Relaxed surfaces of Mg25Te2S23 (Immm)

Miller indices refer to the conventional cell with roughly a = 3.7 Å, b = 18.6 Å, c = 26.4 Å. A slab's termination, or an adsorbate's site, needn't be the most stable one. Unless it was free, the lattice is the bulk crystal's, which may come from another functional.

A (001) slab (25 Mg, 23 S and 2 Te atoms), relaxed in r2SCAN with the first 10 atoms held:
50
Lattice="3.7277 0 0 0 18.9349 0 0 0 25.0854" pbc="T T F"
Mg 0 0 12.543
Te 1.864 1.963 12.543
Mg 0 3.963 12.543
S 1.864 5.662 12.543
Mg 0 7.205 12.543
S 0 9.467 12.543
Mg 0 11.73 12.543
S 1.864 13.273 12.543
Mg 0 14.972 12.543
Te 1.864 16.972 12.543
S 1.864 1.911 7.098
S 1.864 5.69 7.118
S 1.864 13.245 7.118
S 1.864 17.024 7.098
Mg 0 0 7.306
Mg 0 3.832 7.326
S 1.864 9.467 7.343
Mg 0 15.103 7.326
Mg 0 7.595 7.421
Mg 0 11.34 7.421
Mg 1.864 1.883 9.63
Mg 1.864 17.052 9.63
Mg 1.864 5.654 9.685
Mg 1.864 13.281 9.685
S 0 0 9.784
S 0 3.81 9.833
S 0 15.125 9.833
S 0 7.474 9.886
S 0 11.461 9.886
Mg 1.864 9.467 10.024
Mg 1.864 9.467 15.062
S 0 7.474 15.2
S 0 11.461 15.2
S 0 0 15.302
S 0 3.81 15.252
S 0 15.125 15.252
Mg 1.864 5.654 15.401
Mg 1.864 13.281 15.401
Mg 1.864 1.883 15.455
Mg 1.864 17.052 15.455
Mg 0 7.595 17.664
S 1.864 9.467 17.743
Mg 0 11.34 17.664
Mg 0 0 17.78
Mg 0 3.832 17.759
Mg 0 15.103 17.759
S 1.864 1.911 17.987
S 1.864 5.69 17.967
S 1.864 13.245 17.967
S 1.864 17.024 17.987

A (150) slab (100 Mg, 92 S and 8 Te atoms), relaxed in r2SCAN with the first 100 atoms held:
200
Lattice="18.7172 0 0 0.1405 18.7167 0 0 0 23.877" pbc="T T F"
Mg 1.788 1.775 9.817
S 3.822 0.013 10.016
S 0.042 3.822 10.016
Mg 9.429 9.359 9.952
Te 11.369 11.284 10.027
S 0.08 0.079 10.062
S 7.519 0.146 10.075
S 11.254 0.159 10.079
S 15.019 0.153 10.089
Mg 9.427 1.984 10.068
Mg 13.193 1.998 10.093
Mg 5.596 2.083 10.075
Mg 16.827 2.05 10.053
S 7.679 3.842 10.135
S 11.382 3.804 10.08
S 15.057 3.86 10.071
Mg 2.125 5.58 10.075
Mg 9.612 5.613 10.098
Mg 13.246 5.666 10.058
Mg 17.011 5.68 10.083
S 0.202 7.518 10.075
S 11.419 7.511 10.061
S 15.185 7.504 10.072
S 7.642 7.585 10.089
S 3.899 7.65 10.135
Mg 13.435 9.3 10.095
Mg 2.054 9.412 10.068
Mg 17.081 9.37 10.075
Mg 5.685 9.569 10.098
S 15.255 11.21 10.075
S 0.244 11.252 10.079
S 3.889 11.353 10.08
S 7.596 11.363 10.061
Mg 17.179 13.016 10.056
Mg 2.097 13.177 10.093
Mg 5.765 13.203 10.058
Mg 13.29 13.19 10.075
Mg 9.401 13.365 10.095
S 0.265 15.018 10.089
S 3.973 15.028 10.071
S 7.618 15.128 10.072
Te 15.21 15.097 10.124
S 11.324 15.171 10.075
Mg 2.177 16.811 10.053
Mg 5.807 16.968 10.083
Mg 9.498 17.011 10.075
Mg 13.144 17.08 10.056
Mg 17.15 17.022 10.199
Mg 5.933 5.889 10.334
S 2.933 2.911 11.404
Mg 18.79 18.649 12.473
Mg 7.573 7.516 12.609
Mg 7.571 0.142 12.724
Mg 3.74 0.241 12.732
Mg 11.337 0.155 12.749
Mg 14.971 0.208 12.709
S 9.526 1.962 12.737
S 13.201 2.018 12.728
S 16.903 1.98 12.673
Mg 0.269 3.738 12.732
Mg 11.39 3.824 12.715
Mg 15.155 3.838 12.74
S 5.786 5.743 12.745
S 9.563 5.669 12.718
S 13.329 5.662 12.729
S 17.063 5.676 12.732
Mg 15.225 7.528 12.732
Mg 0.198 7.57 12.724
Te 9.513 9.442 12.683
S 13.399 9.367 12.732
S 17.105 9.41 12.735
S 2.033 9.511 12.737
S 5.74 9.521 12.718
Mg 15.323 11.173 12.713
Mg 0.24 11.335 12.749
Mg 11.434 11.348 12.732
Mg 3.909 11.361 12.715
S 2.117 13.186 12.728
S 17.127 13.176 12.746
S 5.762 13.286 12.729
S 9.468 13.329 12.732
Mg 0.321 14.969 12.709
Mg 3.951 15.126 12.74
Mg 7.642 15.168 12.732
Mg 11.288 15.238 12.713
S 2.107 16.888 12.673
S 5.804 17.02 12.732
S 9.538 17.034 12.735
S 13.304 17.027 12.746
S 17.081 16.954 12.719
S 5.823 1.999 12.791
Mg 7.756 3.771 12.755
S 2.043 5.808 12.791
Mg 11.579 7.458 12.751
Mg 3.829 7.727 12.755
Mg 7.544 11.523 12.751
Te 13.354 13.255 12.781
Mg 15.294 15.18 12.855
Mg 4.077 4.047 12.991
S 1.077 1.069 14.06
Te 13.248 13.149 6.723
Te 17.103 16.976 6.67
S 1.973 1.958 7.33
S 9.451 9.38 7.333
Mg 11.255 11.171 7.284
Mg 15.183 15.07 7.324
S 9.392 1.985 7.422
S 13.152 2.001 7.419
S 16.915 2.008 7.444
Mg 3.862 3.833 7.351
S 13.246 5.655 7.399
S 17.019 5.725 7.374
S 13.307 9.327 7.417
S 2.055 9.377 7.422
S 17.063 9.381 7.416
S 2.1 13.137 7.419
S 5.754 13.203 7.399
S 9.427 13.237 7.417
S 2.135 16.9 7.444
S 5.853 16.975 7.374
S 9.509 16.992 7.416
Mg 0.151 0.15 7.489
S 9.475 5.697 7.454
S 5.768 9.432 7.454
S 17.127 13.077 7.454
S 13.205 17.028 7.454
Mg 7.582 0.068 7.624
Mg 11.276 0.125 7.59
Mg 14.904 0.165 7.58
S 5.604 2.088 7.552
Mg 11.35 3.837 7.588
Mg 15.078 3.836 7.588
Mg 18.723 3.833 7.579
S 2.13 5.588 7.552
Mg 11.454 7.529 7.6
Mg 15.134 7.529 7.569
Mg 0.125 7.581 7.624
Mg 7.616 7.559 7.603
Mg 15.28 11.183 7.582
Mg 0.209 11.275 7.59
Mg 3.922 11.321 7.588
Mg 7.615 11.397 7.6
Mg 0.276 14.903 7.58
Mg 3.949 15.049 7.588
Mg 7.643 15.077 7.569
Mg 11.297 15.196 7.582
Mg 3.973 18.694 7.579
Mg 7.637 3.861 7.662
S 5.694 5.651 7.686
Mg 3.918 7.608 7.662
Mg 17.463 1.539 15.248
Mg 9.52 1.966 15.239
Mg 13.333 2.013 15.234
Mg 17.007 5.641 15.242
Mg 13.344 5.674 15.241
Mg 13.469 9.335 15.245
Mg 2.037 9.505 15.239
Mg 17.163 13.166 15.217
Mg 2.113 13.318 15.234
Mg 5.774 13.301 15.241
Mg 9.435 13.398 15.245
Mg 5.769 16.964 15.242
Mg 13.294 17.064 15.217
Mg 1.67 17.451 15.248
S 15.035 0.12 15.274
Mg 5.893 1.914 15.268
S 7.657 3.834 15.336
Mg 9.694 5.632 15.255
Mg 1.958 5.878 15.268
S 11.525 7.504 15.336
S 3.892 7.628 15.336
Mg 17.096 9.48 15.254
Mg 5.705 9.651 15.255
S 7.591 11.469 15.336
S 0.233 15.033 15.274
Mg 9.609 17.024 15.254
S 7.652 0.119 15.392
S 11.337 0.162 15.385
S 11.396 3.801 15.363
S 15.106 3.892 15.359
Mg 5.75 5.707 15.364
S 15.252 7.563 15.37
S 0.176 7.651 15.392
S 0.247 11.335 15.385
S 15.287 11.308 15.368
S 3.886 11.367 15.363
S 4.005 15.076 15.359
S 7.678 15.195 15.37
S 11.422 15.201 15.368
S 3.948 0.207 15.457
S 0.237 3.947 15.457
S 3.981 3.951 15.487
Mg 9.552 9.481 15.5
Mg 13.46 13.36 15.541
S 15.23 15.116 15.476
Mg 17.014 16.887 15.512
Mg 2.268 2.251 15.667
Te 11.472 11.386 16.05
Te 7.643 7.586 16.123
S 18.525 18.386 16.621
